Relaxed structures from a DFT study of CH3CH2CHC adsorbed on Ru/Si-terminated CsCl-type RuSi(110)

They can include metastable forms and reference structures, such as a clean host or a free molecule. Learned potentials proposed many of the starting structures, and made any amorphous part.

A slab (C4H6Ru32Si32), relaxed in rev-vdW-DF2 with the first 32 atoms held:
74
Lattice="10.1525 0 0 -3.3842 9.5719 0 0 0 25" pbc="T T F"
Ru 0.846 1.196 6
Si 3.384 1.196 6
Ru 5.922 1.196 6
Si 8.46 1.196 6
Si 0 3.59 6
Ru 2.538 3.59 6
Si 5.076 3.59 6
Ru 7.614 3.59 6
Ru -0.846 5.982 6
Si 1.692 5.982 6
Ru 4.23 5.982 6
Si 6.768 5.982 6
Si -1.692 8.375 6
Ru 0.846 8.375 6
Si 3.384 8.375 6
Ru 5.922 8.375 6
Si 0 0 8.072
Ru 2.538 0 8.072
Si 5.076 0 8.072
Ru 7.614 0 8.072
Ru -0.846 2.393 8.072
Si 1.692 2.393 8.072
Ru 4.23 2.393 8.072
Si 6.768 2.393 8.072
Si -1.692 4.786 8.072
Ru 0.846 4.786 8.072
Si 3.384 4.786 8.072
Ru 5.922 4.786 8.072
Ru -2.538 7.179 8.072
Si 0 7.179 8.072
Ru 2.538 7.179 8.072
Si 5.076 7.179 8.072
Ru 0.854 1.182 10.088
Ru 5.949 1.199 10.144
Si 0.009 3.605 10.145
Ru 2.522 3.597 10.077
Ru -0.846 5.971 10.082
Ru 4.202 5.992 10.081
Ru 0.851 8.38 10.089
Ru 5.911 8.37 10.094
Si 3.377 1.199 10.168
Si 8.479 1.204 10.185
Si 5.046 3.612 10.172
Ru 7.611 3.566 10.156
Si 1.69 5.985 10.188
Si 6.767 5.991 10.163
Si -1.681 8.369 10.184
Si 3.386 8.369 10.182
Ru 4.151 2.407 12.113
Ru 0.823 4.759 12.122
Ru 5.884 4.873 12.113
Ru -2.516 7.138 12.119
Ru 2.528 7.202 12.131
Ru -0.806 9.565 12.134
Si 5.113 0.027 12.197
Ru -0.744 2.322 12.174
Si 3.369 4.801 12.233
Si -0.003 7.16 12.24
Si -3.282 9.494 12.209
Ru 4.363 9.536 12.19
Si 6.538 2.584 12.348
Si 8.442 4.731 12.272
Si 5.101 7.216 12.349
Si 1.678 2.374 12.374
C 7.816 1.751 13.376
C 7.782 0.759 14.37
H 8.747 0.435 14.785
H 5.683 0.886 14.838
H 2.797 7.995 14.833
C 6.615 0.506 15.293
C 3.073 8.616 15.704
H 4.013 8.21 16.109
H 6.78 1.116 16.202
H 2.291 8.501 16.468

A slab (C4H6Ru32Si32), relaxed in rev-vdW-DF2 with the first 32 atoms held:
74
Lattice="10.1525 0 0 -3.3842 9.5719 0 0 0 25" pbc="T T F"
Ru 0.846 1.196 6
Si 3.384 1.196 6
Ru 5.922 1.196 6
Si 8.46 1.196 6
Si 0 3.59 6
Ru 2.538 3.59 6
Si 5.076 3.59 6
Ru 7.614 3.59 6
Ru -0.846 5.982 6
Si 1.692 5.982 6
Ru 4.23 5.982 6
Si 6.768 5.982 6
Si -1.692 8.375 6
Ru 0.846 8.375 6
Si 3.384 8.375 6
Ru 5.922 8.375 6
Si 0 0 8.072
Ru 2.538 0 8.072
Si 5.076 0 8.072
Ru 7.614 0 8.072
Ru -0.846 2.393 8.072
Si 1.692 2.393 8.072
Ru 4.23 2.393 8.072
Si 6.768 2.393 8.072
Si -1.692 4.786 8.072
Ru 0.846 4.786 8.072
Si 3.384 4.786 8.072
Ru 5.922 4.786 8.072
Ru -2.538 7.179 8.072
Si 0 7.179 8.072
Ru 2.538 7.179 8.072
Si 5.076 7.179 8.072
Ru 0.845 1.182 10.082
Ru 5.894 1.205 10.079
Ru 2.542 3.594 10.088
Ru 7.602 3.584 10.093
Ru -0.838 5.967 10.088
Ru 4.255 5.982 10.142
Si -1.681 8.389 10.147
Ru 0.829 8.382 10.076
Si 3.381 1.199 10.186
Si 8.458 1.206 10.162
Si 0.012 3.581 10.184
Si 5.079 3.586 10.186
Si 1.686 5.983 10.169
Si 6.787 5.988 10.19
Ru 5.919 8.349 10.157
Si 3.352 8.398 10.171
Ru 7.575 0.089 12.109
Ru -0.824 2.354 12.119
Ru 4.217 2.415 12.127
Ru 0.885 4.78 12.134
Ru 2.46 7.189 12.111
Ru -0.867 9.548 12.121
Si 5.063 0.014 12.236
Si 1.686 2.373 12.239
Si -1.586 4.71 12.209
Ru 6.056 4.747 12.195
Si 3.427 4.815 12.22
Ru -2.431 7.106 12.178
Si 6.785 2.429 12.339
Si 4.844 7.369 12.321
Si 6.751 9.518 12.268
Si -0.014 7.156 12.375
C 6.119 6.552 13.366
C 5.983 5.576 14.369
H 4.97 5.433 14.777
H 8.063 5.309 14.874
H 7.069 3.002 15.102
C 7.07 5.169 15.333
C 6.923 3.757 15.891
H 7.022 5.89 16.174
H 5.92 3.6 16.319
H 7.664 3.567 16.68

A slab (C4H6Ru32Si32), relaxed in rev-vdW-DF2 with the first 32 atoms held:
74
Lattice="10.1525 0 0 -3.3842 9.5719 0 0 0 25" pbc="T T F"
Ru 0.846 1.196 6
Si 3.384 1.196 6
Ru 5.922 1.196 6
Si 8.46 1.196 6
Si 0 3.59 6
Ru 2.538 3.59 6
Si 5.076 3.59 6
Ru 7.614 3.59 6
Ru -0.846 5.982 6
Si 1.692 5.982 6
Ru 4.23 5.982 6
Si 6.768 5.982 6
Si -1.692 8.375 6
Ru 0.846 8.375 6
Si 3.384 8.375 6
Ru 5.922 8.375 6
Si 0 0 8.072
Ru 2.538 0 8.072
Si 5.076 0 8.072
Ru 7.614 0 8.072
Ru -0.846 2.393 8.072
Si 1.692 2.393 8.072
Ru 4.23 2.393 8.072
Si 6.768 2.393 8.072
Si -1.692 4.786 8.072
Ru 0.846 4.786 8.072
Si 3.384 4.786 8.072
Ru 5.922 4.786 8.072
Ru -2.538 7.179 8.072
Si 0 7.179 8.072
Ru 2.538 7.179 8.072
Si 5.076 7.179 8.072
Ru 0.87 1.197 10.141
Ru 5.93 1.181 10.087
Si 5.087 3.603 10.147
Ru 7.597 3.596 10.076
Ru -0.874 5.99 10.079
Ru 4.229 5.968 10.083
Ru 0.833 8.37 10.093
Ru 5.926 8.379 10.088
Si 3.403 1.203 10.188
Si 8.454 1.197 10.168
Si -0.032 3.612 10.172
Ru 2.533 3.564 10.157
Si 1.689 5.993 10.162
Si 6.766 5.985 10.186
Si -1.69 8.37 10.185
Si 3.396 8.367 10.184
Ru 9.227 2.402 12.112
Ru 5.902 4.761 12.122
Ru 0.806 4.876 12.11
Ru 2.559 7.139 12.12
Ru 7.602 7.201 12.127
Ru 4.27 9.566 12.134
Si 0.043 0.029 12.22
Ru 4.336 2.32 12.177
Si 8.447 4.8 12.232
Si 5.071 7.159 12.238
Ru -0.715 9.534 12.191
Si 1.797 9.496 12.207
Si 1.459 2.585 12.324
Si 3.366 4.731 12.268
Si 6.752 2.368 12.378
Si 0.019 7.216 12.352
C 2.733 1.765 13.367
C 2.601 0.77 14.353
H 4.682 0.452 14.822
H 1.592 0.632 14.772
C 3.697 0.363 15.309
H 0.189 8.877 15.591
H 3.834 2.303 16.293
C 3.665 1.25 16.561
H 2.693 1.181 17.073
H 4.446 0.944 17.273

A slab (C4H6Ru32Si32), relaxed in rev-vdW-DF2 with the first 32 atoms held:
74
Lattice="10.1525 0 0 -3.3842 9.5719 0 0 0 25" pbc="T T F"
Ru 0.846 1.196 6
Si 3.384 1.196 6
Ru 5.922 1.196 6
Si 8.46 1.196 6
Si 0 3.59 6
Ru 2.538 3.59 6
Si 5.076 3.59 6
Ru 7.614 3.59 6
Ru -0.846 5.982 6
Si 1.692 5.982 6
Ru 4.23 5.982 6
Si 6.768 5.982 6
Si -1.692 8.375 6
Ru 0.846 8.375 6
Si 3.384 8.375 6
Ru 5.922 8.375 6
Si 0 0 8.072
Ru 2.538 0 8.072
Si 5.076 0 8.072
Ru 7.614 0 8.072
Ru -0.846 2.393 8.072
Si 1.692 2.393 8.072
Ru 4.23 2.393 8.072
Si 6.768 2.393 8.072
Si -1.692 4.786 8.072
Ru 0.846 4.786 8.072
Si 3.384 4.786 8.072
Ru 5.922 4.786 8.072
Ru -2.538 7.179 8.072
Si 0 7.179 8.072
Ru 2.538 7.179 8.072
Si 5.076 7.179 8.072
Ru 0.838 1.197 10.073
Ru 5.922 1.201 10.076
Ru 2.545 3.588 10.088
Ru 7.615 3.591 10.097
Ru -0.855 5.991 10.084
Ru 4.231 5.991 10.076
Ru 0.844 8.378 10.094
Si 3.385 1.205 10.175
Si 8.458 1.198 10.181
Si 0.009 3.588 10.174
Si 5.068 3.585 10.179
Si 1.693 5.974 10.172
Si 6.767 5.965 10.191
Si -1.674 8.385 10.189
Si 3.377 8.377 10.18
Ru 5.946 8.36 10.153
Ru 2.522 0.039 12.113
Ru 7.524 0.058 12.115
Ru -0.831 2.393 12.122
Ru 4.239 2.381 12.128
Ru 0.856 4.779 12.116
Ru 5.885 4.784 12.115
Ru 2.531 7.157 12.119
Si -1.678 4.764 12.241
Ru -2.431 7.111 12.171
Si -0.007 0.045 12.283
Si 1.716 2.425 12.306
Si 6.766 2.424 12.277
Si 3.362 4.747 12.304
Si 0.024 7.184 12.28
Si 5.006 7.167 12.278
Si 1.657 9.553 12.279
C 6.21 8.147 13.394
C 7.056 7.574 14.363
H 6.059 5.684 14.646
H -2.32 8.221 14.795
H -1.64 5.212 15.058
C 6.687 6.392 15.225
C 7.882 5.668 15.837
H 6.038 6.772 16.039
H -1.638 6.363 16.409
H 7.552 4.869 16.516

A slab (C4H6Ru32Si32), relaxed in rev-vdW-DF2 with the first 32 atoms held:
74
Lattice="10.1525 0 0 -3.3842 9.5719 0 0 0 25" pbc="T T F"
Ru 0.846 1.196 6
Si 3.384 1.196 6
Ru 5.922 1.196 6
Si 8.46 1.196 6
Si 0 3.59 6
Ru 2.538 3.59 6
Si 5.076 3.59 6
Ru 7.614 3.59 6
Ru -0.846 5.982 6
Si 1.692 5.982 6
Ru 4.23 5.982 6
Si 6.768 5.982 6
Si -1.692 8.375 6
Ru 0.846 8.375 6
Si 3.384 8.375 6
Ru 5.922 8.375 6
Si 0 0 8.072
Ru 2.538 0 8.072
Si 5.076 0 8.072
Ru 7.614 0 8.072
Ru -0.846 2.393 8.072
Si 1.692 2.393 8.072
Ru 4.23 2.393 8.072
Si 6.768 2.393 8.072
Si -1.692 4.786 8.072
Ru 0.846 4.786 8.072
Si 3.384 4.786 8.072
Ru 5.922 4.786 8.072
Ru -2.538 7.179 8.072
Si 0 7.179 8.072
Ru 2.538 7.179 8.072
Si 5.076 7.179 8.072
Si 3.395 1.211 10.147
Ru 5.905 1.203 10.076
Ru 2.537 3.575 10.083
Ru 7.586 3.597 10.079
Ru -0.86 5.977 10.093
Ru 4.234 5.986 10.088
Ru 0.854 8.36 10.087
Ru 5.946 8.376 10.141
Ru 0.841 1.171 10.157
Si 8.428 1.219 10.171
Si -0.003 3.6 10.162
Si 5.074 3.592 10.186
Si 1.704 5.974 10.184
Si 6.77 5.977 10.185
Si -1.674 8.382 10.188
Si 3.378 8.376 10.168
Ru 7.535 0.01 12.112
Ru 4.21 2.369 12.122
Ru 9.267 2.484 12.11
Ru 0.867 4.746 12.12
Ru 5.91 4.809 12.127
Ru 2.578 7.174 12.134
Si 6.755 2.407 12.232
Si 3.379 4.766 12.238
Ru -2.407 7.141 12.191
Si 0.105 7.104 12.207
Si 5.119 7.208 12.22
Ru -0.739 9.499 12.176
Si 9.919 0.193 12.323
Si 1.675 2.339 12.268
Si -1.673 4.824 12.353
Si 1.676 9.547 12.379
C -2.343 8.945 13.365
C -2.474 7.951 14.353
H -0.393 7.623 14.818
H 6.67 7.813 14.773
C -1.377 7.548 15.309
H -1.508 6.494 15.604
H -1.216 9.498 16.268
C -1.396 8.45 16.55
H -2.369 8.4 17.064
H -0.618 8.145 17.265
